Relaxed structures from a DFT study of interstitial O in a stack of monoclinic HfO2(010) between W(110) electrodes with 5.6 more O per nm²

They can include metastable forms and reference structures, such as a clean host or a free molecule. Learned potentials proposed many of the starting structures, and made any amorphous part.

A periodic cell (Hf56O125W75), relaxed in r2SCAN:
256
Lattice="10.59 0 0 -1.6816 10.0883 0 -0.566 0.2273 30.3975" pbc="T T T"
W 7.991 2.136 0.003
W 2.924 6.216 0.001
W 5.646 6.889 0.001
W 8.401 7.428 0.003
W 10.366 0.052 0.107
W 2.489 0.877 0.057
W 2.694 3.613 0.092
W 0.228 5.514 0.085
W 3.095 8.858 0.104
W 6.372 0.483 2.112
W 6.621 3.145 2.131
W 9.086 1.149 2.211
W 1.19 1.829 2.235
W 3.947 2.497 2.197
W 9.337 3.826 2.217
W 1.431 4.506 2.248
W 4.177 5.192 2.207
W 6.86 5.846 2.174
W -1.024 6.531 2.21
W 1.67 7.193 2.25
W 4.431 7.883 2.155
W 7.125 8.534 2.192
W -0.748 9.22 2.213
W 1.976 9.887 2.199
W 2.407 0.804 4.434
W 5.148 1.479 4.38
W 7.845 2.145 4.426
W 2.684 3.493 4.431
W 5.409 4.162 4.411
W 8.115 4.838 4.443
W 2.95 6.182 4.414
W 5.654 6.852 4.426
W 8.368 7.527 4.444
W 3.204 8.883 4.415
W 5.905 9.544 4.42
W 10.297 0.13 4.455
W -0.043 2.826 4.451
W 0.221 5.508 4.493
W 0.474 8.196 4.458
W 3.899 2.464 6.609
W 6.629 3.162 6.646
W 4.168 5.144 6.631
W 2.018 9.882 6.62
W 6.37 0.447 6.671
W 9.086 1.142 6.702
W 1.194 1.809 6.655
W 9.333 3.828 6.734
W 1.44 4.486 6.669
W 6.898 5.84 6.654
W 1.738 7.196 6.673
W 4.423 7.843 6.663
W 7.139 8.539 6.689
W -0.76 9.191 6.706
W -1.018 6.502 6.763
W 2.41 0.759 8.823
W 5.126 1.527 8.817
W 5.317 4.169 8.76
W 5.595 6.886 8.781
W 0.611 8.243 8.752
W 5.842 9.592 8.828
W 10.325 0.15 8.885
W 7.748 2.13 8.899
W 2.663 3.369 8.891
W 0.366 5.496 8.949
W 2.913 6.051 8.851
W -0.018 2.841 8.957
W 8.039 4.8 8.99
W 8.21 7.494 9.015
W 3.172 8.812 8.966
O -0.467 7.152 10.123
O 4.896 8.313 10.196
O -0.765 4.482 10.308
O 4.701 5.701 10.414
O 8.184 8.947 10.511
O 7.817 0.737 10.599
O 7.791 3.38 10.626
O -0.265 1.517 10.652
O 1.826 5.861 10.675
O 7.68 6.213 10.711
O 2.408 0.642 10.846
O 5.08 0.93 10.774
O 2.074 8.494 10.763
O 3.066 3.328 10.909
Hf 6.554 2.063 11.616
Hf 1.445 2.209 11.63
Hf 5.958 7.138 11.671
Hf 0.729 7.244 11.803
Hf 9.342 0.1 12.021
Hf 8.433 4.813 12.061
Hf 3.185 4.968 12.053
Hf 2.242 10.095 12.147
O 6.038 8.91 12.648
O 6.68 3.872 12.731
O 1.45 3.944 12.758
O 0.647 8.905 12.898
O -0.692 6.237 12.979
O 4.628 6.318 13.013
O 0.133 1.288 13.15
O 5.394 1.274 13.229
O 8.018 1.338 13.16
O 1.979 6.35 13.243
O 7.239 6.281 13.219
O 2.735 1.353 13.276
O 9.382 3.821 13.54
O 3.32 8.878 13.474
O 8.544 8.933 13.498
O 4.062 3.896 13.58
Hf 0.509 4.917 14.246
Hf 5.805 4.922 14.245
Hf 4.998 9.952 14.18
Hf -0.359 10.008 14.274
Hf 8.51 7.226 14.643
Hf 9.349 2.135 14.689
Hf 4.064 2.165 14.715
Hf 3.24 7.228 14.69
O 0.501 3.19 15.344
O -0.356 8.243 15.34
O 5.004 8.233 15.293
O 5.806 3.209 15.356
O 7.938 0.749 15.681
O 2.637 0.762 15.748
O -0.872 5.807 15.74
O 1.783 5.805 15.721
O 7.082 5.802 15.719
O 5.302 0.741 15.801
O -0.016 0.755 15.805
O 4.435 5.819 15.763
O 7.614 8.243 16.146
O 2.319 8.258 16.146
O 3.154 3.209 16.195
O 8.453 3.194 16.163
Hf 6.717 2.133 16.831
Hf 0.567 7.193 16.825
Hf 5.879 7.186 16.829
Hf 1.417 2.154 16.855
Hf 3.156 4.949 17.272
Hf 8.45 4.938 17.255
Hf 2.325 9.99 17.273
Hf 7.614 9.97 17.275
O 1.419 3.896 17.928
O 6.717 3.883 17.921
O 0.581 8.93 17.922
O 5.868 8.932 17.909
O 0.138 1.273 18.312
O 5.434 1.284 18.309
O -0.712 6.32 18.28
O 4.59 6.325 18.288
O 2.784 1.283 18.388
O 8.081 1.274 18.373
O 1.939 6.34 18.371
O 7.236 6.329 18.374
O 4.065 3.893 18.763
O 9.357 3.884 18.751
O 3.23 8.935 18.759
O 8.515 8.928 18.763
Hf 0.505 4.932 19.422
Hf 5.81 4.928 19.422
Hf -0.321 9.974 19.429
Hf 4.972 9.982 19.427
Hf 4.067 2.149 19.862
Hf 9.361 2.152 19.865
Hf 3.223 7.201 19.855
Hf 8.518 7.192 19.863
O 0.508 3.191 20.513
O 5.804 3.198 20.525
O -0.326 8.237 20.512
O 4.977 8.246 20.511
O 2.641 0.742 20.896
O 7.937 0.752 20.899
O 1.796 5.807 20.868
O 7.093 5.813 20.887
O -0.009 0.759 20.993
O 5.291 0.759 20.981
O -0.846 5.801 20.958
O 4.45 5.813 20.955
O 3.141 3.187 21.323
O 8.443 3.198 21.332
O 2.321 8.249 21.347
O 7.631 8.248 21.366
Hf 1.418 2.124 22.021
Hf 6.718 2.139 22.027
Hf 0.588 7.187 22.012
Hf 5.89 7.208 22.012
Hf 3.17 4.933 22.411
Hf 8.47 4.936 22.448
Hf 2.34 9.977 22.467
Hf 7.619 9.983 22.48
O 1.447 3.865 23.081
O 6.744 3.876 23.112
O 0.588 8.915 23.145
O 5.887 8.93 23.14
O 0.137 1.25 23.539
O 2.783 1.268 23.544
O 5.441 1.271 23.513
O -0.697 6.336 23.473
O 1.967 6.325 23.5
O 4.618 6.339 23.47
O 8.077 1.277 23.566
O 7.262 6.333 23.558
O 4.108 3.894 23.855
O 9.39 3.858 23.878
O 3.264 8.917 23.93
O 8.505 8.924 23.993
Hf 0.537 4.915 24.555
Hf 5.841 4.958 24.569
Hf -0.341 9.932 24.617
Hf 4.964 9.958 24.647
Hf 4.009 2.204 25.016
Hf 3.281 7.153 25.02
Hf 9.301 2.166 25.073
Hf 8.538 7.184 25.095
O 0.432 3.204 25.686
O 5.664 3.305 25.729
O 4.958 8.247 25.798
O -0.383 8.272 25.82
O -0.775 5.79 26.047
O 1.886 5.75 25.963
O 2.522 0.774 26.071
O 7.87 0.772 26.096
O 4.515 5.801 26.125
O 7.17 5.779 26.068
O 5.226 0.895 26.261
O 2.968 3.232 26.347
O 8.21 3.28 26.345
O -0.145 0.823 26.404
O 2.28 8.297 26.362
O 7.509 8.272 26.573
Hf 0.754 7.042 27.131
Hf 5.945 7.003 27.222
Hf 1.291 2.27 27.282
Hf 6.608 2.375 27.252
Hf 2.156 9.98 27.439
Hf 7.417 9.965 27.623
Hf 3.409 4.766 27.677
Hf 8.785 4.865 27.667
O -0.586 3.328 28.236
O 2.37 6.398 28.405
O 4.837 3.145 28.508
O 1.879 3.749 28.506
O -0.321 6.054 28.49
O 0.936 8.671 28.531
O 7.548 1.065 28.613
O 2.864 1.3 28.602
O 7.301 3.733 28.708
O 4.998 5.808 28.681
O 7.588 6.36 28.671
O 5.741 8.442 28.702
O 3.513 10.16 29.031
O 0.328 1.342 29.129
O -1.865 8.956 29.062
W 4.412 1.804 30.156
W -0.557 3.045 30.177
W 4.805 4.405 30.308
W -0.084 8.475 30.323
W 5.401 9.829 30.258
W 7.584 5.037 30.389

A periodic cell (Hf56O125W75), relaxed in r2SCAN:
256
Lattice="10.59 0 0 -1.6816 10.0883 0 -0.566 0.2273 30.3975" pbc="T T T"
W 7.993 2.137 0.003
W 2.924 6.217 0.002
W 5.648 6.892 0.002
W 8.401 7.43 0.004
W 10.366 0.054 0.107
W 2.49 0.879 0.06
W 2.694 3.615 0.093
W 0.228 5.515 0.086
W 3.096 8.859 0.106
W 6.373 0.484 2.112
W 6.622 3.146 2.131
W 9.086 1.15 2.212
W 1.191 1.83 2.237
W 3.948 2.498 2.198
W 9.337 3.827 2.218
W 1.432 4.507 2.249
W 4.178 5.194 2.208
W 6.861 5.848 2.175
W -1.024 6.533 2.211
W 4.431 7.884 2.156
W 7.126 8.535 2.194
W -0.748 9.222 2.214
W 1.976 9.888 2.2
W 1.67 7.194 2.251
W 2.408 0.806 4.435
W 5.148 1.48 4.381
W 7.845 2.146 4.426
W 2.684 3.494 4.432
W 5.409 4.163 4.412
W 8.116 4.839 4.444
W 2.95 6.183 4.415
W 5.654 6.854 4.427
W 8.368 7.529 4.444
W 3.204 8.884 4.416
W 5.905 9.545 4.42
W 10.297 0.131 4.456
W -0.043 2.827 4.452
W 0.222 5.509 4.494
W 0.474 8.197 4.46
W 3.9 2.465 6.609
W 6.63 3.164 6.647
W 4.169 5.145 6.632
W 2.018 9.883 6.622
W 6.37 0.448 6.671
W 9.087 1.143 6.702
W 1.194 1.81 6.655
W 9.334 3.829 6.735
W 1.441 4.487 6.669
W 6.898 5.841 6.655
W 1.739 7.197 6.674
W 4.423 7.845 6.664
W 7.139 8.54 6.69
W -0.76 9.192 6.707
W -1.018 6.503 6.764
W 2.41 0.761 8.822
W 5.128 1.53 8.816
W 5.317 4.17 8.762
W 5.595 6.887 8.781
W 0.611 8.245 8.753
W 5.843 9.592 8.828
W 10.325 0.151 8.886
W 7.749 2.13 8.9
W 2.663 3.37 8.891
W 0.367 5.497 8.95
W 2.913 6.053 8.851
W -0.017 2.842 8.958
W 8.039 4.8 8.991
W 8.21 7.494 9.016
W 3.171 8.816 8.97
O -0.467 7.153 10.123
O 4.897 8.313 10.197
O -0.764 4.483 10.308
O 4.703 5.702 10.414
O 8.183 8.947 10.512
O 7.818 0.739 10.6
O 7.792 3.38 10.627
O -0.264 1.517 10.653
O 1.825 5.862 10.676
O 7.681 6.213 10.712
O 2.409 0.644 10.847
O 5.082 0.925 10.772
O 2.072 8.494 10.765
O 3.064 3.329 10.91
Hf 6.553 2.063 11.615
Hf 1.445 2.21 11.633
Hf 5.958 7.138 11.672
Hf 0.727 7.244 11.804
Hf 9.341 0.101 12.022
Hf 8.432 4.813 12.062
Hf 3.184 4.969 12.054
Hf 2.241 10.095 12.148
O 6.037 8.91 12.648
O 6.679 3.872 12.732
O 1.449 3.945 12.759
O 0.646 8.905 12.898
O -0.694 6.238 12.98
O 4.627 6.318 13.013
O 0.132 1.289 13.151
O 5.392 1.275 13.228
O 8.018 1.338 13.162
O 7.238 6.281 13.22
O 1.978 6.35 13.245
O 2.734 1.353 13.277
O 9.381 3.822 13.542
O 3.319 8.878 13.475
O 8.543 8.934 13.499
O 4.061 3.897 13.581
Hf 0.508 4.917 14.248
Hf 5.804 4.922 14.246
Hf 4.997 9.952 14.18
Hf -0.36 10.008 14.275
Hf 8.509 7.226 14.644
Hf 9.348 2.135 14.69
Hf 4.063 2.166 14.716
Hf 3.239 7.229 14.691
O 0.5 3.19 15.345
O -0.357 8.242 15.341
O 5.003 8.234 15.293
O 5.806 3.209 15.356
O 7.936 0.748 15.683
O 2.636 0.762 15.749
O -0.873 5.807 15.742
O 1.782 5.806 15.722
O 7.081 5.802 15.72
O 5.301 0.741 15.8
O -0.017 0.755 15.806
O 4.434 5.819 15.764
O 7.613 8.243 16.148
O 2.318 8.258 16.147
O 3.153 3.208 16.197
O 8.451 3.194 16.165
Hf 6.716 2.133 16.831
Hf 0.566 7.193 16.826
Hf 5.878 7.186 16.83
Hf 1.416 2.154 16.856
Hf 3.155 4.949 17.273
Hf 8.448 4.938 17.256
Hf 2.323 9.99 17.273
Hf 7.613 9.97 17.276
O 1.417 3.896 17.928
O 6.715 3.883 17.921
O 0.579 8.93 17.923
O 5.867 8.932 17.91
O 0.136 1.273 18.313
O 5.432 1.284 18.309
O -0.714 6.32 18.281
O 4.588 6.325 18.289
O 2.782 1.283 18.389
O 8.079 1.274 18.374
O 1.937 6.339 18.372
O 7.234 6.329 18.375
O 4.063 3.893 18.764
O 9.355 3.884 18.752
O 3.228 8.935 18.76
O 8.514 8.927 18.765
Hf 0.504 4.931 19.423
Hf 5.808 4.927 19.422
Hf -0.323 9.973 19.43
Hf 4.97 9.981 19.428
Hf 4.065 2.149 19.863
Hf 9.359 2.152 19.866
Hf 3.221 7.2 19.855
Hf 8.517 7.192 19.864
O 0.506 3.19 20.513
O 5.802 3.198 20.525
O -0.328 8.236 20.513
O 4.975 8.245 20.512
O 2.639 0.742 20.897
O 7.935 0.752 20.901
O 1.794 5.807 20.869
O 7.091 5.813 20.888
O -0.011 0.758 20.995
O 5.289 0.758 20.982
O -0.848 5.801 20.959
O 4.448 5.812 20.955
O 3.139 3.187 21.324
O 8.441 3.197 21.334
O 2.319 8.248 21.348
O 7.629 8.248 21.367
Hf 1.416 2.124 22.022
Hf 6.716 2.138 22.028
Hf 0.587 7.186 22.013
Hf 5.889 7.208 22.013
Hf 3.168 4.933 22.412
Hf 8.469 4.935 22.45
Hf 2.337 9.977 22.468
Hf 7.617 9.983 22.482
O 1.444 3.864 23.081
O 6.742 3.876 23.112
O 0.586 8.915 23.146
O 5.885 8.93 23.142
O 0.135 1.25 23.541
O 2.781 1.268 23.545
O 5.439 1.271 23.514
O -0.698 6.335 23.474
O 1.965 6.324 23.501
O 4.616 6.338 23.471
O 8.074 1.276 23.569
O 7.261 6.332 23.559
O 4.105 3.894 23.856
O 9.387 3.858 23.88
O 3.261 8.917 23.931
O 8.504 8.923 23.993
Hf 0.535 4.914 24.557
Hf 5.839 4.957 24.57
Hf -0.343 9.931 24.618
Hf 4.961 9.957 24.648
Hf 4.006 2.204 25.017
Hf 3.28 7.153 25.021
Hf 9.299 2.165 25.077
Hf 8.537 7.183 25.095
O 0.431 3.203 25.688
O 5.662 3.304 25.728
O 4.956 8.246 25.798
O -0.385 8.271 25.82
O 1.885 5.749 25.965
O -0.776 5.789 26.049
O 2.52 0.774 26.073
O 7.866 0.771 26.099
O 4.513 5.8 26.126
O 7.169 5.777 26.069
O 5.224 0.895 26.262
O 2.967 3.232 26.35
O 8.208 3.28 26.348
O -0.149 0.823 26.41
O 2.279 8.297 26.363
O 7.508 8.27 26.571
Hf 0.752 7.042 27.132
Hf 5.944 7.003 27.222
Hf 1.289 2.269 27.286
Hf 6.605 2.377 27.253
Hf 2.154 9.98 27.441
Hf 7.41 9.961 27.626
Hf 3.407 4.767 27.678
Hf 8.784 4.865 27.669
O -0.587 3.329 28.238
O 2.368 6.4 28.406
O 4.837 3.147 28.509
O 1.877 3.75 28.508
O -0.322 6.055 28.492
O 0.932 8.672 28.53
O 7.544 1.069 28.616
O 2.864 1.301 28.604
O 7.299 3.734 28.71
O 4.996 5.812 28.682
O 7.588 6.362 28.672
O 5.745 8.449 28.696
O 3.511 10.161 29.032
O 0.33 1.345 29.133
O -1.865 8.959 29.062
W 4.412 1.806 30.157
W -0.557 3.047 30.179
W 4.804 4.407 30.308
W -0.084 8.476 30.323
W 5.402 9.829 30.259
W 7.583 5.039 30.39

A periodic cell (Hf56O125W75), relaxed in r2SCAN:
256
Lattice="10.59 0 0 -1.6816 10.0883 0 -0.566 0.2273 30.3975" pbc="T T T"
W 8.037 2.092 0.003
W 8.033 4.818 0.037
W 10.409 0.027 0.081
W 2.567 0.8 0.138
W 2.731 3.457 0.068
W 2.906 6.121 0.064
W 8.335 7.455 0.051
W 3.011 8.772 0.081
W 6.378 0.419 2.133
W 6.617 3.097 2.142
W 9.086 1.086 2.224
W 9.333 3.775 2.21
W 1.429 4.428 2.229
W 4.16 5.124 2.224
W 6.833 5.796 2.187
W -1.021 6.467 2.171
W 1.645 7.111 2.223
W 4.425 7.829 2.154
W 7.124 8.483 2.186
W -0.736 9.148 2.221
W 1.966 9.803 2.224
W 1.198 1.753 2.256
W 3.938 2.442 2.258
W 5.146 1.423 4.398
W 7.842 2.096 4.433
W 2.675 3.44 4.438
W 5.406 4.114 4.428
W 8.111 4.791 4.436
W 2.939 6.13 4.418
W 5.647 6.806 4.43
W 8.361 7.472 4.44
W 3.202 8.821 4.423
W 5.901 9.497 4.437
W 10.294 0.071 4.458
W 2.406 0.746 4.463
W -0.047 2.771 4.454
W 0.217 5.454 4.481
W 0.47 8.139 4.455
W 3.894 2.424 6.622
W 4.163 5.099 6.638
W 2.013 9.836 6.631
W 6.366 0.401 6.679
W 9.086 1.097 6.707
W 1.186 1.765 6.663
W 6.627 3.12 6.654
W 9.33 3.785 6.737
W 1.432 4.444 6.675
W 6.895 5.797 6.664
W 1.733 7.15 6.681
W 4.418 7.798 6.668
W 7.134 8.493 6.692
W -0.766 9.14 6.712
W -1.023 6.457 6.763
W 2.399 0.725 8.827
W 5.124 1.497 8.822
W 5.311 4.129 8.777
W 2.906 6.021 8.849
W 5.586 6.845 8.784
W 0.603 8.206 8.754
W 5.841 9.55 8.828
W 10.314 0.11 8.89
W 7.75 2.087 8.903
W 2.656 3.336 8.898
W -0.02 2.806 8.963
W 8.034 4.759 8.993
W 0.363 5.457 8.953
W 8.209 7.455 9.02
W 3.162 8.791 8.988
O -0.473 7.119 10.127
O 4.891 8.277 10.203
O -0.767 4.447 10.313
O 4.7 5.667 10.427
O 8.169 8.909 10.525
O 7.808 0.708 10.606
O 7.794 3.347 10.629
O -0.268 1.485 10.655
O 1.815 5.839 10.679
O 7.675 6.181 10.709
O 5.086 0.866 10.767
O 2.071 8.47 10.779
O 2.399 0.622 10.854
O 3.059 3.307 10.918
Hf 6.538 2.044 11.602
Hf 1.439 2.194 11.634
Hf 5.959 7.126 11.672
Hf 0.721 7.229 11.806
Hf 3.182 4.958 12.048
Hf 7.652 10.172 12.022
Hf 8.427 4.791 12.061
Hf 2.231 10.079 12.154
O 6.672 3.86 12.729
O 6.031 8.896 12.657
O 1.443 3.933 12.761
O 0.64 8.89 12.908
O -0.699 6.228 12.986
O 4.624 6.315 13.016
O 0.124 1.282 13.155
O 5.382 1.271 13.225
O 8.012 1.329 13.162
O 1.977 6.34 13.245
O 7.239 6.27 13.22
O 2.728 1.345 13.28
O 9.378 3.816 13.547
O 3.317 8.874 13.48
O 8.54 8.927 13.503
O 4.058 3.894 13.582
Hf 0.507 4.913 14.245
Hf 5.803 4.92 14.241
Hf 4.993 9.953 14.178
Hf -0.365 10.007 14.276
Hf 8.507 7.222 14.643
Hf 9.344 2.131 14.689
Hf 4.059 2.166 14.714
Hf 3.237 7.225 14.69
O 0.497 3.191 15.347
O -0.363 8.245 15.347
O 4.998 8.238 15.297
O 5.803 3.211 15.355
O 7.933 0.754 15.685
O -0.873 5.809 15.745
O 1.78 5.811 15.724
O 7.078 5.808 15.721
O 5.3 0.747 15.801
O -0.018 0.757 15.808
O 2.633 0.768 15.75
O 4.434 5.821 15.764
O 7.611 8.249 16.148
O 2.318 8.263 16.147
O 3.153 3.216 16.197
O 8.452 3.2 16.168
Hf 6.715 2.145 16.829
Hf 0.566 7.203 16.823
Hf 5.878 7.197 16.827
Hf 1.416 2.165 16.854
Hf 8.447 4.948 17.253
Hf 3.154 4.96 17.27
Hf 2.322 9.999 17.27
Hf 7.611 9.98 17.273
O 1.416 3.911 17.93
O 6.714 3.898 17.921
O 0.581 8.943 17.921
O 5.866 8.945 17.911
O 0.135 1.294 18.313
O 5.431 1.303 18.31
O -0.713 6.338 18.284
O 4.588 6.343 18.289
O 2.786 1.299 18.386
O 8.081 1.289 18.375
O 7.236 6.342 18.379
O 1.939 6.353 18.375
O 4.068 3.913 18.763
O 9.355 3.908 18.758
O 8.517 8.945 18.761
O 3.231 8.953 18.761
Hf 0.508 4.957 19.421
Hf 5.812 4.952 19.421
Hf -0.32 9.995 19.424
Hf 4.972 10.004 19.424
Hf 4.07 2.172 19.858
Hf 9.363 2.178 19.863
Hf 3.224 7.218 19.852
Hf 8.521 7.215 19.862
O 0.511 3.22 20.511
O 5.812 3.223 20.522
O -0.322 8.258 20.508
O 4.976 8.271 20.511
O 2.645 0.774 20.885
O 7.94 0.788 20.898
O 1.797 5.829 20.876
O 7.095 5.841 20.897
O -0.003 0.783 20.981
O 5.296 0.787 20.98
O -0.845 5.83 20.973
O 4.452 5.836 20.956
O 3.148 3.224 21.324
O 2.324 8.269 21.346
O 8.462 3.23 21.352
O 7.63 8.281 21.36
Hf 1.425 2.162 22.01
Hf 6.729 2.18 22.024
Hf 0.587 7.215 22.016
Hf 5.892 7.245 22.01
Hf 3.172 4.963 22.416
Hf 8.466 4.982 22.458
Hf 2.34 10.005 22.45
Hf 7.617 10.025 22.466
O 1.442 3.898 23.104
O 6.742 3.92 23.11
O 0.587 8.952 23.117
O 5.887 8.974 23.13
O 0.135 1.312 23.508
O 2.799 1.316 23.514
O 5.459 1.311 23.51
O -0.692 6.369 23.503
O 1.966 6.36 23.509
O 4.614 6.376 23.463
O 8.086 1.319 23.572
O 7.26 6.378 23.579
O 4.125 3.929 23.866
O 9.366 3.921 23.924
O 3.269 8.97 23.928
O 8.507 8.957 23.967
Hf 0.533 4.95 24.576
Hf 5.842 5 24.577
Hf -0.343 9.991 24.585
Hf 4.983 10.006 24.648
Hf 4.07 2.216 24.993
Hf 3.281 7.203 24.999
Hf 9.317 2.225 25.079
Hf 8.531 7.269 25.116
O 5.744 3.332 25.739
O 0.413 3.272 25.752
O -0.366 8.332 25.799
O 4.967 8.287 25.764
O 2.618 0.791 25.982
O 1.891 5.777 25.978
O 7.908 0.859 26.096
O 4.493 5.842 26.106
O 7.17 5.814 26.087
O -0.756 5.865 26.143
O -0.061 0.786 26.202
O 5.28 0.912 26.265
O 3.027 3.224 26.346
O 2.293 8.335 26.372
O 8.35 3.319 26.522
O 7.499 8.313 26.603
Hf 0.763 7.126 27.137
Hf 1.373 2.146 27.2
Hf 5.884 7.06 27.226
Hf 6.645 2.377 27.282
Hf 2.178 10.028 27.466
Hf 3.283 4.826 27.636
Hf 7.505 10.107 27.619
Hf 8.655 5.071 27.667
O 2.217 6.325 28.418
O 2.503 1.056 28.502
O 1.86 3.631 28.48
O 7.515 1.02 28.625
O 4.987 2.864 28.645
O 4.921 5.699 28.622
O 1.104 8.652 28.575
O -0.286 1.525 28.675
O 7.416 6.393 28.713
O -0.555 6.717 28.656
O 5.45 8.38 28.696
O 7.381 3.746 28.779
O -0.538 4.197 28.809
O -1.891 8.962 29.039
O 3.464 10.172 29.114
W -0.116 8.261 30.201
W -0.527 2.892 30.344
W 4.742 4.335 30.306
W 5.431 9.756 30.253
W 4.542 1.695 30.352
W -0.359 5.586 30.357
W 5.009 7.052 30.366
